Relaxed structures from a DFT study of the etch step (*O)2HfF2 + HCl(g) → (*O)HfClF2···*OH (HCl adding across the Hf-O back bond; once the site has reacted with 1 HF; Hf in place of the reacting Si atom; the site also has a dative bond to *OH) on α-cristobalite SiO2(101) with 4.9 single silanols per nm²

They can include metastable forms, forms that only their symmetry keeps from distorting, and reference structures, such as a clean host or a free molecule. Many lattices were held, and may come from another functional. Learned potentials proposed many of the starting structures, and made any amorphous part.

A slab (1 Cl, 2 F, 17 H, 1 Hf, 63 O and 31 Si atoms), relaxed in r2SCAN+rVV10 with the first 40 atoms held:
115
Lattice="12.8567 0 0 -2.0524 12.6918 0 0 0 22.5" pbc="T T F"
H 7.08 2.814 6
H 3.353 5.987 6
H -0.375 9.16 6
H 8.755 12.333 6
H 1.73 0.184 6.474
H 10.859 3.357 6.474
H 7.132 6.53 6.474
H 3.405 9.703 6.474
O 5.86 1.102 7.332
O 2.133 4.275 7.332
O 11.262 7.448 7.332
O 7.535 10.621 7.332
Si 6.589 2.542 7.355
Si 2.862 5.715 7.355
Si -0.866 8.888 7.355
Si 8.264 12.061 7.355
Si 2.254 0.295 7.843
O 9.267 0.518 7.774
Si 11.383 3.467 7.843
O 5.539 3.691 7.774
Si 7.656 6.64 7.843
O 1.812 6.864 7.774
Si 3.929 9.813 7.843
O 10.941 10.037 7.774
O 0 2.816 7.898
O 9.129 5.989 7.898
O 5.402 9.162 7.898
O 1.675 12.335 7.898
Si 5.232 0.017 8.345
O 2.383 1.84 8.29
Si 1.505 3.19 8.345
O 11.512 5.013 8.29
Si 10.634 6.363 8.345
O 7.785 8.186 8.29
Si 6.907 9.536 8.345
O 4.058 11.358 8.29
O 7.806 2.577 8.414
O 4.078 5.75 8.414
O 0.351 8.923 8.414
O 9.481 12.096 8.414
Si 5.378 4.893 8.85
Si 10.779 11.237 8.849
Si 9.108 1.718 8.854
O 10.408 2.673 8.865
O 6.676 5.854 8.862
Si 1.649 8.064 8.852
O 2.952 9.023 8.864
O -0.774 12.191 8.863
O 1.542 3.87 9.806
O 10.648 7.042 9.809
O 6.923 10.165 9.833
O 5.268 0.602 9.854
O 8.939 1.096 10.349
O 5.198 4.294 10.333
O 1.452 7.484 10.344
O 10.556 10.661 10.338
H 5.486 11.998 10.846
O 0.106 2.24 11.233
Si 4.493 0.465 11.275
Si 0.876 3.663 11.255
O 9.102 5.525 11.261
Si 9.975 6.882 11.266
Si 6.283 9.967 11.297
O 1.616 11.757 11.263
O 5.383 8.638 11.366
O 3.502 1.733 11.472
O 5.363 11.333 11.544
O -0.147 4.869 11.571
O 9.025 8.146 11.589
Si 9.476 1.485 11.852
Si 5.698 4.534 11.857
Si 1.937 7.712 11.874
Si 11.07 10.907 11.854
O 9.645 3.084 11.974
O 10.928 0.816 12.135
O 7.169 3.918 12.091
O 3.398 7.08 12.109
O -0.357 10.193 12.071
O 5.794 6.115 12.175
O 2.052 9.289 12.219
O -1.588 12.482 12.152
Si 12.491 1.161 12.346
Si 8.707 4.36 12.32
Si 1.173 10.638 12.345
O 2.028 3.698 12.392
O 11.15 6.846 12.374
Si 4.94 7.461 12.417
O 7.41 10.001 12.435
O 5.538 0.482 12.489
Si 3.346 2.804 12.691
Si -0.397 5.975 12.734
O 4.646 3.758 12.811
O 0.88 6.965 12.845
Si 8.779 9.198 12.803
O 8.456 0.888 12.924
O 9.995 10.261 12.871
Hf 4.927 12.461 13.568
O -0.122 1.764 13.839
O 8.904 4.857 13.844
O 1.399 11.323 13.807
O 5.255 7.94 13.926
F 4.67 10.563 14.004
O 2.999 2.055 14.094
O -0.76 5.249 14.143
H 5.021 8.862 14.136
H 0.794 1.735 14.157
H 9.801 5.039 14.154
O 8.658 8.495 14.245
H 3.635 1.417 14.439
H -0.312 4.425 14.363
H 7.85 8.006 14.439
H 8.049 12.488 14.487
H 1.42 10.745 14.574
F 6.381 0.548 15.202
Cl 7.284 11.793 15.254

A slab (1 Cl, 2 F, 17 H, 1 Hf, 63 O and 31 Si atoms), relaxed in r2SCAN+rVV10 with the first 40 atoms held:
115
Lattice="12.8567 0 0 -2.0524 12.6918 0 0 0 22.5" pbc="T T F"
H 7.08 2.814 6
H 3.353 5.987 6
H -0.375 9.16 6
H 8.755 12.333 6
H 1.73 0.184 6.474
H 10.859 3.357 6.474
H 7.132 6.53 6.474
H 3.405 9.703 6.474
O 5.86 1.102 7.332
O 2.133 4.275 7.332
O 11.262 7.448 7.332
O 7.535 10.621 7.332
Si 6.589 2.542 7.355
Si 2.862 5.715 7.355
Si -0.866 8.888 7.355
Si 8.264 12.061 7.355
Si 2.254 0.295 7.843
O 9.267 0.518 7.774
Si 11.383 3.467 7.843
O 5.539 3.691 7.774
Si 7.656 6.64 7.843
O 1.812 6.864 7.774
Si 3.929 9.813 7.843
O 10.941 10.037 7.774
O 0 2.816 7.898
O 9.129 5.989 7.898
O 5.402 9.162 7.898
O 1.675 12.335 7.898
Si 5.232 0.017 8.345
O 2.383 1.84 8.29
Si 1.505 3.19 8.345
O 11.512 5.013 8.29
Si 10.634 6.363 8.345
O 7.785 8.186 8.29
Si 6.907 9.536 8.345
O 4.058 11.358 8.29
O 7.806 2.577 8.414
O 4.078 5.75 8.414
O 0.351 8.923 8.414
O 9.481 12.096 8.414
Si 9.103 1.719 8.85
Si 10.779 11.236 8.849
O 10.409 2.666 8.869
Si 5.377 4.893 8.853
O 6.678 5.851 8.862
Si 1.647 8.063 8.852
O 2.953 9.022 8.866
O -0.774 12.19 8.864
O 5.286 0.62 9.838
O 1.569 3.86 9.811
O 10.678 7.033 9.81
O 6.911 10.176 9.834
O 5.201 4.304 10.343
O 1.445 7.471 10.338
O 10.542 10.663 10.336
O 8.91 1.123 10.361
H 5.101 11.74 11.016
O 0.187 2.176 11.218
O 9.173 5.475 11.249
Si 4.6 0.42 11.297
Si 0.94 3.608 11.27
Si 10.039 6.838 11.276
O 5.504 8.523 11.326
Si 6.363 9.881 11.319
O 1.764 11.689 11.264
O 3.576 1.64 11.577
O -0.102 4.788 11.615
O 9.081 8.079 11.629
O 5.406 11.177 11.742
Si 9.555 1.481 11.801
Si -1.731 10.863 11.834
Si 5.734 4.497 11.863
Si 1.975 7.664 11.858
O -0.283 10.169 11.939
O 10.982 0.786 12.046
O 9.687 3.057 12.028
O 7.215 3.873 12.037
O 3.447 7.024 12.019
O 5.845 6.062 12.247
O 2.107 9.231 12.232
O -1.54 12.431 12.176
Si 12.546 1.112 12.332
Si 8.734 4.343 12.318
Si 1.228 10.586 12.329
O 5.772 0.426 12.385
O 2.096 3.63 12.401
O 11.218 6.788 12.376
Si 4.971 7.407 12.398
O 7.503 9.933 12.433
Si 3.411 2.75 12.754
O 4.712 3.706 12.83
Si -0.336 5.916 12.759
O 0.951 6.894 12.844
Si 8.864 9.145 12.838
O 10.102 10.179 12.873
O 8.591 0.828 12.997
H 9.175 0.495 13.727
Hf 4.836 12.241 13.75
O -0.126 1.742 13.818
O 8.879 4.845 13.843
O 1.301 11.23 13.817
O 5.194 7.949 13.904
H 4.778 8.791 14.147
F 4.038 10.503 14.076
H 0.753 1.644 14.214
O 3.084 2.062 14.187
H 9.758 5.068 14.178
O -0.704 5.221 14.18
O 8.742 8.46 14.287
H -0.271 4.392 14.408
H 1.903 10.809 14.439
H 3.76 1.506 14.595
H 7.884 8.113 14.554
F 5.952 0.506 15.106
Cl 6.783 11.679 15.142

A slab (1 Cl, 2 F, 17 H, 1 Hf, 63 O and 31 Si atoms), relaxed in r2SCAN+rVV10 with the first 40 atoms held:
115
Lattice="12.8567 0 0 -2.0524 12.6918 0 0 0 22.5" pbc="T T F"
H 7.08 2.814 6
H 3.353 5.987 6
H -0.375 9.16 6
H 8.755 12.333 6
H 1.73 0.184 6.474
H 10.859 3.357 6.474
H 7.132 6.53 6.474
H 3.405 9.703 6.474
O 5.86 1.102 7.332
O 2.133 4.275 7.332
O 11.262 7.448 7.332
O 7.535 10.621 7.332
Si 6.589 2.542 7.355
Si 2.862 5.715 7.355
Si -0.866 8.888 7.355
Si 8.264 12.061 7.355
Si 2.254 0.295 7.843
O 9.267 0.518 7.774
Si 11.383 3.467 7.843
O 5.539 3.691 7.774
Si 7.656 6.64 7.843
O 1.812 6.864 7.774
Si 3.929 9.813 7.843
O 10.941 10.037 7.774
O 0 2.816 7.898
O 9.129 5.989 7.898
O 5.402 9.162 7.898
O 1.675 12.335 7.898
Si 5.232 0.017 8.345
O 2.383 1.84 8.29
Si 1.505 3.19 8.345
O 11.512 5.013 8.29
Si 10.634 6.363 8.345
O 7.785 8.186 8.29
Si 6.907 9.536 8.345
O 4.058 11.358 8.29
O 7.806 2.577 8.414
O 4.078 5.75 8.414
O 0.351 8.923 8.414
O 9.481 12.096 8.414
Si 5.378 4.893 8.849
Si 10.779 11.237 8.849
Si 9.108 1.718 8.855
O 10.408 2.673 8.864
O 6.676 5.854 8.862
Si 1.649 8.064 8.851
O 2.952 9.024 8.865
O -0.774 12.191 8.863
O 1.541 3.869 9.806
O 10.648 7.041 9.809
O 6.921 10.167 9.832
O 5.267 0.604 9.854
O 8.942 1.096 10.349
O 5.197 4.294 10.332
O 1.454 7.482 10.343
O 10.557 10.66 10.338
H 5.493 12.013 10.849
O 0.089 2.25 11.234
Si 4.489 0.473 11.273
Si 0.868 3.669 11.253
O 9.093 5.534 11.264
Si 9.972 6.887 11.266
Si 6.278 9.975 11.295
O 1.606 11.768 11.264
O 5.376 8.647 11.368
O 3.5 1.745 11.466
O 5.361 11.342 11.541
O -0.148 4.881 11.561
O 9.026 8.155 11.586
Si 9.47 1.492 11.855
Si 5.693 4.541 11.856
Si 1.934 7.717 11.873
Si 11.066 10.913 11.854
O 9.638 3.091 11.971
O 7.162 3.922 12.095
O 3.396 7.087 12.116
O -0.361 10.201 12.08
O -1.596 12.49 12.145
O 10.919 0.822 12.153
O 5.792 6.123 12.168
O 2.049 9.296 12.208
Si 12.485 1.169 12.349
Si 8.7 4.366 12.321
Si 1.171 10.645 12.344
O 2.017 3.7 12.393
O 11.145 6.849 12.377
Si 4.938 7.467 12.417
O 7.408 10.011 12.432
O 5.53 0.489 12.491
Si 3.34 2.812 12.687
Si -0.399 5.98 12.731
O 4.634 3.773 12.809
O 0.874 6.975 12.845
Si 8.775 9.205 12.801
O 8.441 0.898 12.918
O 9.99 10.27 12.873
Hf 4.92 12.465 13.568
O -0.113 1.769 13.84
O 8.895 4.861 13.846
O 1.406 11.324 13.806
O 5.263 7.942 13.927
F 4.667 10.565 13.996
O 2.998 2.057 14.088
O -0.755 5.242 14.135
H 5.026 8.862 14.139
H 0.805 1.739 14.151
H 9.79 5.054 14.155
O 8.646 8.501 14.242
H -0.324 4.404 14.336
H 3.643 1.43 14.436
H 7.827 8.032 14.438
H 8.065 12.407 14.421
H 1.405 10.746 14.573
F 6.372 0.543 15.206
Cl 7.28 11.808 15.248

A slab (1 Cl, 2 F, 17 H, 1 Hf, 63 O and 31 Si atoms), relaxed in r2SCAN+rVV10 with the first 40 atoms held:
115
Lattice="12.8567 0 0 -2.0524 12.6918 0 0 0 22.5" pbc="T T F"
H 7.08 2.814 6
H 3.353 5.987 6
H -0.375 9.16 6
H 8.755 12.333 6
H 1.73 0.184 6.474
H 10.859 3.357 6.474
H 7.132 6.53 6.474
H 3.405 9.703 6.474
O 5.86 1.102 7.332
O 2.133 4.275 7.332
O 11.262 7.448 7.332
O 7.535 10.621 7.332
Si 6.589 2.542 7.355
Si 2.862 5.715 7.355
Si -0.866 8.888 7.355
Si 8.264 12.061 7.355
Si 2.254 0.295 7.843
O 9.267 0.518 7.774
Si 11.383 3.467 7.843
O 5.539 3.691 7.774
Si 7.656 6.64 7.843
O 1.812 6.864 7.774
Si 3.929 9.813 7.843
O 10.941 10.037 7.774
O 0 2.816 7.898
O 9.129 5.989 7.898
O 5.402 9.162 7.898
O 1.675 12.335 7.898
Si 5.232 0.017 8.345
O 2.383 1.84 8.29
Si 1.505 3.19 8.345
O 11.512 5.013 8.29
Si 10.634 6.363 8.345
O 7.785 8.186 8.29
Si 6.907 9.536 8.345
O 4.058 11.358 8.29
O 7.806 2.577 8.414
O 4.078 5.75 8.414
O 0.351 8.923 8.414
O 9.481 12.096 8.414
Si 5.378 4.892 8.849
Si 9.106 1.717 8.855
O 10.408 2.671 8.866
O 6.676 5.854 8.862
Si 1.649 8.064 8.852
O 2.953 9.023 8.865
Si 10.779 11.238 8.85
O -0.773 12.19 8.863
O 1.553 3.882 9.799
O 10.64 7.041 9.811
O 6.933 10.157 9.835
O 5.269 0.602 9.856
O 8.92 1.095 10.347
O 5.198 4.289 10.332
O 1.45 7.484 10.344
O 10.558 10.671 10.343
H 5.546 12.016 10.831
O 0.143 2.225 11.208
Si 0.884 3.661 11.244
Si 4.496 0.467 11.277
O 9.102 5.511 11.259
Si 9.97 6.871 11.269
Si 6.282 9.966 11.293
O 1.625 11.755 11.271
O 5.377 8.642 11.369
O 3.502 1.734 11.47
O 5.368 11.343 11.511
O -0.155 4.855 11.556
O 9.012 8.128 11.608
Si 9.484 1.469 11.848
Si 5.695 4.532 11.856
Si 1.93 7.704 11.876
Si 11.071 10.911 11.861
O 9.636 3.069 11.987
O 10.948 0.819 12.061
O 7.164 3.913 12.097
O 3.395 7.077 12.109
O -0.356 10.195 12.072
O 5.793 6.114 12.165
O 2.045 9.281 12.228
O -1.58 12.481 12.179
Si 12.495 1.166 12.329
Si 8.703 4.35 12.322
Si 1.174 10.635 12.349
O 2.032 3.713 12.384
O 11.147 6.832 12.375
Si 4.937 7.457 12.414
O 7.405 10.007 12.439
O 5.535 0.494 12.501
Si 3.341 2.808 12.685
Si -0.401 5.954 12.726
O 4.641 3.76 12.812
O 0.873 6.949 12.841
Si 8.774 9.201 12.806
O 8.477 0.852 12.921
O 10 10.248 12.87
Hf 4.938 12.434 13.533
O -0.136 1.815 13.808
O 8.901 4.859 13.844
O 1.4 11.321 13.811
O 5.258 7.926 13.927
F 4.635 10.532 13.921
H 0.776 1.78 14.136
O 2.982 2.054 14.084
H 9.8 5.048 14.145
O -0.751 5.206 14.127
H 5.012 8.844 14.136
H -0.381 4.328 14.273
O 8.63 8.526 14.263
H 3.576 1.357 14.386
H 7.831 8.014 14.437
H 1.402 10.739 14.576
F 6.521 0.518 15.217
Cl 7.195 11.599 15.338
H 9.105 0.013 15.975

A slab (1 Cl, 2 F, 17 H, 1 Hf, 63 O and 31 Si atoms), relaxed in r2SCAN+rVV10 with the first 40 atoms held:
115
Lattice="12.8567 0 0 -2.0524 12.6918 0 0 0 22.5" pbc="T T F"
H 7.08 2.814 6
H 3.353 5.987 6
H -0.375 9.16 6
H 8.755 12.333 6
H 1.73 0.184 6.474
H 10.859 3.357 6.474
H 7.132 6.53 6.474
H 3.405 9.703 6.474
O 5.86 1.102 7.332
O 2.133 4.275 7.332
O 11.262 7.448 7.332
O 7.535 10.621 7.332
Si 6.589 2.542 7.355
Si 2.862 5.715 7.355
Si -0.866 8.888 7.355
Si 8.264 12.061 7.355
Si 2.254 0.295 7.843
O 9.267 0.518 7.774
Si 11.383 3.467 7.843
O 5.539 3.691 7.774
Si 7.656 6.64 7.843
O 1.812 6.864 7.774
Si 3.929 9.813 7.843
O 10.941 10.037 7.774
O 0 2.816 7.898
O 9.129 5.989 7.898
O 5.402 9.162 7.898
O 1.675 12.335 7.898
Si 5.232 0.017 8.345
O 2.383 1.84 8.29
Si 1.505 3.19 8.345
O 11.512 5.013 8.29
Si 10.634 6.363 8.345
O 7.785 8.186 8.29
Si 6.907 9.536 8.345
O 4.058 11.358 8.29
O 7.806 2.577 8.414
O 4.078 5.75 8.414
O 0.351 8.923 8.414
O 9.481 12.096 8.414
Si 5.378 4.892 8.849
Si 10.779 11.239 8.848
Si 9.106 1.716 8.859
O 10.407 2.672 8.866
O 6.675 5.855 8.862
Si 1.65 8.063 8.852
O 2.953 9.023 8.865
O -0.772 12.19 8.863
O 1.559 3.885 9.797
O 10.622 7.049 9.812
O 6.933 10.17 9.824
O 5.274 0.597 9.858
O 5.204 4.287 10.331
O 1.455 7.48 10.344
O 10.56 10.665 10.341
O 8.921 1.096 10.352
H 5.507 12.014 10.829
O 0.164 2.209 11.192
Si 0.897 3.649 11.244
O 9.136 5.465 11.246
Si 4.52 0.458 11.291
Si 9.977 6.841 11.278
Si 6.273 9.974 11.273
O 1.646 11.748 11.282
O 5.396 8.633 11.359
O 3.525 1.725 11.489
O 5.337 11.327 11.496
O -0.149 4.834 11.567
O 8.99 8.064 11.68
Si 9.496 1.433 11.86
Si 5.706 4.528 11.854
Si 1.944 7.695 11.874
Si 11.091 10.904 11.852
O 10.971 0.798 12.037
O 9.638 3.032 12.036
O 7.174 3.905 12.095
O 3.412 7.071 12.101
O -0.339 10.184 12.056
O 5.815 6.112 12.16
O 2.058 9.269 12.233
O -1.559 12.47 12.178
Si 12.513 1.155 12.317
Si 8.715 4.327 12.328
O 2.045 3.7 12.383
O 11.166 6.823 12.37
Si 4.953 7.452 12.405
O 7.423 10.04 12.391
Si 1.189 10.625 12.354
O 5.569 0.486 12.505
Si 3.357 2.805 12.697
Si -0.386 5.942 12.73
O 4.651 3.768 12.815
O 0.893 6.93 12.839
Si 8.769 9.22 12.79
O 8.513 0.777 12.931
O 10.018 10.231 12.858
Hf 4.951 12.395 13.553
O -0.117 1.816 13.789
O 8.912 4.884 13.835
O 1.4 11.299 13.822
O 5.28 7.925 13.916
F 4.582 10.492 13.888
H 0.79 1.762 14.13
O 3.004 2.065 14.103
O -0.751 5.211 14.137
H 5 8.835 14.127
H 9.817 4.99 14.159
H -0.359 4.347 14.312
O 8.532 8.679 14.309
H 3.62 1.404 14.436
H 7.849 8.004 14.422
H 1.484 10.709 14.576
H 7.601 10.294 15.031
F 6.497 0.466 15.225
Cl 7.117 11.427 15.457

A slab (1 Cl, 2 F, 17 H, 1 Hf, 63 O and 31 Si atoms), relaxed in r2SCAN+rVV10 with the first 40 atoms held:
115
Lattice="12.8567 0 0 -2.0524 12.6918 0 0 0 22.5" pbc="T T F"
H 7.08 2.814 6
H 3.353 5.987 6
H -0.375 9.16 6
H 8.755 12.333 6
H 1.73 0.184 6.474
H 10.859 3.357 6.474
H 7.132 6.53 6.474
H 3.405 9.703 6.474
O 5.86 1.102 7.332
O 2.133 4.275 7.332
O 11.262 7.448 7.332
O 7.535 10.621 7.332
Si 6.589 2.542 7.355
Si 2.862 5.715 7.355
Si -0.866 8.888 7.355
Si 8.264 12.061 7.355
Si 2.254 0.295 7.843
O 9.267 0.518 7.774
Si 11.383 3.467 7.843
O 5.539 3.691 7.774
Si 7.656 6.64 7.843
O 1.812 6.864 7.774
Si 3.929 9.813 7.843
O 10.941 10.037 7.774
O 0 2.816 7.898
O 9.129 5.989 7.898
O 5.402 9.162 7.898
O 1.675 12.335 7.898
Si 5.232 0.017 8.345
O 2.383 1.84 8.29
Si 1.505 3.19 8.345
O 11.512 5.013 8.29
Si 10.634 6.363 8.345
O 7.785 8.186 8.29
Si 6.907 9.536 8.345
O 4.058 11.358 8.29
O 7.806 2.577 8.414
O 4.078 5.75 8.414
O 0.351 8.923 8.414
O 9.481 12.096 8.414
Si 5.378 4.897 8.849
Si 9.105 1.714 8.858
O 10.407 2.668 8.866
O 6.678 5.854 8.863
Si 1.645 8.062 8.853
O 2.952 9.021 8.865
Si 10.78 11.238 8.853
O -0.767 12.189 8.865
O 5.246 0.632 9.843
O 1.575 3.863 9.806
O 10.662 7.019 9.816
O 6.933 10.164 9.836
O 5.195 4.324 10.346
O 1.422 7.468 10.334
O 8.905 1.096 10.352
O 10.569 10.687 10.351
H 5.665 12.02 11.04
O 0.173 2.167 11.182
Si 0.904 3.606 11.245
Si 4.595 0.468 11.309
O 9.112 5.485 11.257
Si 10.009 6.83 11.279
Si 6.362 9.923 11.32
O 5.438 8.609 11.37
O 1.953 11.69 11.495
O 3.552 1.658 11.601
O -0.153 4.777 11.564
O 9.073 8.09 11.625
O 5.471 11.296 11.662
Si 9.493 1.46 11.851
Si 5.71 4.55 11.867
Si 1.943 7.631 11.859
Si -1.716 10.903 11.855
O 10.951 0.792 12.027
O 9.657 3.059 11.988
O 3.424 6.999 11.987
O -0.24 10.269 11.955
O 7.168 3.87 12.065
O 5.828 6.113 12.249
O -1.568 12.468 12.225
Si 12.494 1.142 12.323
Si 8.711 4.328 12.319
O 2.083 9.185 12.264
O 5.845 0.678 12.387
H 6.267 1.554 12.362
O 2.051 3.652 12.387
O 11.186 6.764 12.382
Si 4.921 7.447 12.403
O 7.506 9.946 12.437
Si 1.264 10.561 12.458
Si -0.373 5.873 12.743
Si 3.363 2.795 12.765
O 4.683 3.732 12.817
O 0.921 6.842 12.831
Si 8.873 9.157 12.835
O 8.466 0.873 12.922
O 10.126 10.173 12.87
O -0.175 1.851 13.779
O 8.856 4.828 13.844
F 4.043 10.649 13.807
Hf 5.241 12.224 13.789
O 5.084 7.98 13.919
O 1.235 11.075 13.988
O -0.719 5.127 14.141
H 4.688 8.844 14.114
H 0.667 1.692 14.227
O 3.055 2.121 14.202
H 9.736 5.027 14.189
H -0.406 4.222 14.262
O 8.75 8.474 14.284
H 2.073 11.003 14.46
H 7.887 8.168 14.579
H 3.773 1.692 14.687
F 6.565 11.358 14.823
Cl 6.139 0.785 15.447

A slab (1 Cl, 2 F, 17 H, 1 Hf, 63 O and 31 Si atoms), relaxed in r2SCAN+rVV10 with the first 40 atoms held:
115
Lattice="12.8567 0 0 -2.0524 12.6918 0 0 0 22.5" pbc="T T F"
H 7.08 2.814 6
H 3.353 5.987 6
H -0.375 9.16 6
H 8.755 12.333 6
H 1.73 0.184 6.474
H 10.859 3.357 6.474
H 7.132 6.53 6.474
H 3.405 9.703 6.474
O 5.86 1.102 7.332
O 2.133 4.275 7.332
O 11.262 7.448 7.332
O 7.535 10.621 7.332
Si 6.589 2.542 7.355
Si 2.862 5.715 7.355
Si -0.866 8.888 7.355
Si 8.264 12.061 7.355
Si 2.254 0.295 7.843
O 9.267 0.518 7.774
Si 11.383 3.467 7.843
O 5.539 3.691 7.774
Si 7.656 6.64 7.843
O 1.812 6.864 7.774
Si 3.929 9.813 7.843
O 10.941 10.037 7.774
O 0 2.816 7.898
O 9.129 5.989 7.898
O 5.402 9.162 7.898
O 1.675 12.335 7.898
Si 5.232 0.017 8.345
O 2.383 1.84 8.29
Si 1.505 3.19 8.345
O 11.512 5.013 8.29
Si 10.634 6.363 8.345
O 7.785 8.186 8.29
Si 6.907 9.536 8.345
O 4.058 11.358 8.29
O 7.806 2.577 8.414
O 4.078 5.75 8.414
O 0.351 8.923 8.414
O 9.481 12.096 8.414
Si 9.103 1.719 8.85
Si 10.779 11.236 8.85
O 10.409 2.666 8.869
Si 5.377 4.893 8.853
O 6.678 5.852 8.862
Si 1.647 8.063 8.851
O 2.953 9.022 8.866
O -0.773 12.189 8.864
O 5.283 0.621 9.838
O 1.574 3.863 9.808
O 10.679 7.033 9.81
O 6.91 10.177 9.834
O 5.202 4.308 10.345
O 1.441 7.468 10.335
O 10.539 10.665 10.337
O 8.914 1.121 10.361
H 5.105 11.733 11.021
O 0.2 2.169 11.207
O 9.179 5.469 11.249
Si 4.601 0.416 11.298
Si 0.945 3.605 11.266
Si 10.044 6.834 11.278
O 5.515 8.514 11.325
Si 6.367 9.877 11.32
O 1.772 11.682 11.268
O 3.572 1.633 11.581
O -0.102 4.78 11.611
O 9.086 8.074 11.634
O 5.403 11.166 11.747
Si 9.563 1.477 11.801
Si -1.728 10.859 11.834
Si 5.737 4.496 11.865
Si 1.977 7.657 11.852
O -0.28 10.165 11.928
O 10.993 0.786 12.042
O 9.688 3.052 12.036
O 7.217 3.872 12.036
O 3.45 7.017 12.002
O 2.111 9.223 12.225
O -1.533 12.427 12.18
Si 12.557 1.111 12.327
Si 8.736 4.34 12.319
O 5.845 6.058 12.261
Si 1.229 10.576 12.328
O 5.776 0.427 12.384
O 2.101 3.631 12.397
O 11.225 6.783 12.375
Si 4.969 7.404 12.396
O 7.51 9.933 12.431
Si 3.412 2.748 12.755
O 4.717 3.698 12.829
Si -0.331 5.907 12.757
O 0.956 6.884 12.841
Si 8.869 9.142 12.84
O 10.109 10.174 12.875
O 8.606 0.809 12.995
H 9.191 0.459 13.716
O -0.113 1.756 13.807
O 8.878 4.848 13.843
O 1.285 11.201 13.824
Hf 4.839 12.249 13.752
O 5.171 7.957 13.901
H 4.745 8.795 14.138
F 4.012 10.525 14.086
H 0.758 1.648 14.215
O 3.081 2.069 14.19
H 9.753 5.077 14.181
O -0.694 5.205 14.175
O 8.739 8.46 14.289
H -0.289 4.356 14.381
H 1.947 10.823 14.413
H 3.769 1.547 14.621
H 7.875 8.137 14.565
F 5.972 0.542 15.1
Cl 6.777 11.654 15.142

A slab (1 Cl, 2 F, 17 H, 1 Hf, 63 O and 31 Si atoms), relaxed in r2SCAN+rVV10 with the first 40 atoms held:
115
Lattice="12.8567 0 0 -2.0524 12.6918 0 0 0 22.5" pbc="T T F"
H 7.08 2.814 6
H 3.353 5.987 6
H -0.375 9.16 6
H 8.755 12.333 6
H 1.73 0.184 6.474
H 10.859 3.357 6.474
H 7.132 6.53 6.474
H 3.405 9.703 6.474
O 5.86 1.102 7.332
O 2.133 4.275 7.332
O 11.262 7.448 7.332
O 7.535 10.621 7.332
Si 6.589 2.542 7.355
Si 2.862 5.715 7.355
Si -0.866 8.888 7.355
Si 8.264 12.061 7.355
Si 2.254 0.295 7.843
O 9.267 0.518 7.774
Si 11.383 3.467 7.843
O 5.539 3.691 7.774
Si 7.656 6.64 7.843
O 1.812 6.864 7.774
Si 3.929 9.813 7.843
O 10.941 10.037 7.774
O 0 2.816 7.898
O 9.129 5.989 7.898
O 5.402 9.162 7.898
O 1.675 12.335 7.898
Si 5.232 0.017 8.345
O 2.383 1.84 8.29
Si 1.505 3.19 8.345
O 11.512 5.013 8.29
Si 10.634 6.363 8.345
O 7.785 8.186 8.29
Si 6.907 9.536 8.345
O 4.058 11.358 8.29
O 7.806 2.577 8.414
O 4.078 5.75 8.414
O 0.351 8.923 8.414
O 9.481 12.096 8.414
Si 9.102 1.719 8.845
Si 5.377 4.891 8.85
Si 10.779 11.236 8.849
O 10.409 2.665 8.872
O 6.676 5.853 8.861
Si 1.65 8.063 8.858
O 2.953 9.024 8.863
O -0.772 12.189 8.865
O 5.276 0.633 9.83
O 1.57 3.875 9.803
O 10.661 7.046 9.805
O 6.92 10.174 9.836
O 5.211 4.272 10.328
O 10.534 10.672 10.337
O 8.907 1.104 10.355
O 1.475 7.48 10.351
H 5.461 11.994 10.938
O 0.187 2.208 11.21
Si 4.653 0.502 11.32
Si 0.933 3.644 11.262
O 9.15 5.51 11.259
Si 10.017 6.874 11.273
Si 6.354 9.959 11.328
O 5.463 8.63 11.413
O 1.891 11.742 11.442
O 3.584 1.696 11.563
O -0.113 4.825 11.592
O 9.054 8.12 11.619
O 5.432 11.322 11.638
Si 9.565 1.496 11.786
Si 5.737 4.518 11.842
Si -1.718 10.886 11.826
Si 1.982 7.695 11.881
O -0.259 10.217 11.893
O 10.993 0.811 12.034
O 9.685 3.077 11.987
O 7.212 3.891 12.06
O 5.863 6.1 12.132
O 3.455 7.064 12.083
O 2.1 9.259 12.244
O -1.537 12.457 12.16
Si 12.555 1.139 12.322
Si 8.735 4.359 12.315
O 5.869 0.667 12.355
O 2.084 3.672 12.398
O 11.205 6.83 12.363
Si 4.994 7.426 12.42
O 7.508 10.031 12.439
Si 1.224 10.61 12.404
Si 3.406 2.802 12.743
Si -0.351 5.949 12.742
O 4.697 3.775 12.829
O 0.94 6.915 12.844
Si 8.857 9.194 12.826
O 10.121 10.196 12.872
O 8.587 0.849 12.969
Hf 4.795 12.248 13.651
H 9.06 0.792 13.832
O -0.121 1.77 13.808
O 8.919 4.832 13.845
F 4.428 10.361 13.809
O 1.102 11.116 13.927
O 5.314 7.827 13.953
O -0.742 5.234 14.148
H 0.753 1.67 14.213
O 3.086 2.094 14.17
H 9.806 5.052 14.16
H 4.962 8.684 14.236
O 8.698 8.511 14.272
H -0.303 4.409 14.378
H 1.851 11.522 14.389
H 7.861 8.077 14.476
H 3.754 1.515 14.559
F 3.265 12.598 14.813
Cl 6.299 12.434 15.545
